Relaxed structures: Fm-3m CaF2(111) on I41/amd ZrSiO4(100)

6 cells of CaF2(111) on 2 of ZrSiO4(100), with [1-21] along [010]; the film is strained by +4.1% and −0.6% in the plane and −1.5% along its normal. The learned potential PET-MAD placed the film on the substrate, for up to three pairs of terminations. DFT then relaxed up to 6 Å on each side of the interface, with the rest of the substrate held and the rest of the film rigid, and the same atoms of each slab alone.

The strained slab of Fm-3m CaF2(111) alone (36 Ca and 72 F atoms), relaxed in r2SCAN+rVV10:
108
Lattice="0 6.6055 0 -11.9793 0 0 0 0 30.24" pbc="T T F"
F -10.613 3.091 6.66
F -6.62 3.091 6.66
F -2.627 3.091 6.661
F -8.618 6.394 6.662
F -4.624 6.394 6.66
F -0.633 6.394 6.66
Ca -8.618 1.98 7.424
Ca -4.625 1.98 7.425
Ca -0.632 1.98 7.424
Ca -10.614 5.282 7.425
Ca -6.62 5.282 7.425
Ca -2.627 5.283 7.424
F -10.615 0.889 8.188
F -6.622 0.889 8.188
F -2.629 0.89 8.189
F -8.618 4.193 8.188
F -4.624 4.192 8.188
F -0.631 4.192 8.188
F -8.619 1.939 9.731
F -4.626 1.94 9.731
F -0.633 1.94 9.731
F -10.614 5.242 9.732
F -6.622 5.242 9.731
F -2.628 5.242 9.731
Ca -10.616 0.844 10.495
Ca -6.623 0.844 10.496
Ca -2.63 0.844 10.496
Ca -8.619 4.147 10.496
Ca -4.626 4.147 10.496
Ca -0.633 4.147 10.495
F -10.616 3.052 11.252
F -6.623 3.052 11.252
F -2.63 3.052 11.252
F -8.619 6.355 11.252
F -4.626 6.355 11.252
F -0.633 6.355 11.252
F -10.616 0.798 12.821
F -6.623 0.798 12.821
F -2.63 0.798 12.821
F -8.62 4.1 12.821
F -4.627 4.1 12.821
F -0.634 4.1 12.821
Ca -10.617 3.011 13.578
Ca -6.623 3.011 13.578
Ca -2.63 3.011 13.578
Ca -8.62 6.314 13.578
Ca -4.627 6.314 13.578
Ca -0.634 6.314 13.578
F -8.62 1.922 14.335
F -4.627 1.922 14.335
F -0.633 1.922 14.335
F -10.616 5.224 14.335
F -6.623 5.224 14.335
F -2.63 5.224 14.335
F -10.616 2.999 15.907
F -6.623 2.999 15.907
F -2.63 2.999 15.907
F -8.62 6.302 15.907
F -4.627 6.302 15.907
F -0.634 6.302 15.907
Ca -8.62 1.91 16.664
Ca -4.627 1.91 16.664
Ca -0.634 1.91 16.664
Ca -10.617 5.213 16.664
Ca -6.623 5.213 16.664
Ca -2.63 5.213 16.664
F -10.616 0.821 17.421
F -6.623 0.821 17.421
F -2.63 0.821 17.421
F -8.62 4.123 17.421
F -4.627 4.123 17.421
F -0.633 4.123 17.421
F -8.618 1.866 18.993
F -4.625 1.866 18.993
F -0.632 1.866 18.993
F -10.615 5.169 18.993
F -6.622 5.169 18.993
F -2.629 5.169 18.993
Ca -10.618 0.772 19.754
Ca -6.625 0.772 19.754
Ca -2.632 0.772 19.754
Ca -8.622 4.075 19.754
Ca -4.629 4.075 19.754
Ca -0.636 4.075 19.754
F -10.614 2.98 20.516
F -6.62 2.98 20.516
F -2.627 2.98 20.516
F -8.617 6.283 20.516
F -4.624 6.283 20.516
F -0.631 6.283 20.516
F -10.612 0.723 22.058
F -6.619 0.723 22.058
F -2.626 0.723 22.058
F -8.616 4.026 22.058
F -4.623 4.026 22.058
F -0.63 4.026 22.058
Ca -10.615 2.934 22.826
Ca -6.622 2.934 22.826
Ca -2.628 2.934 22.826
Ca -8.618 6.237 22.826
Ca -4.625 6.237 22.826
Ca -0.632 6.237 22.826
F -8.614 1.826 23.606
F -4.621 1.826 23.606
F -0.628 1.826 23.606
F -10.611 5.129 23.606
F -6.618 5.129 23.606
F -2.624 5.129 23.606
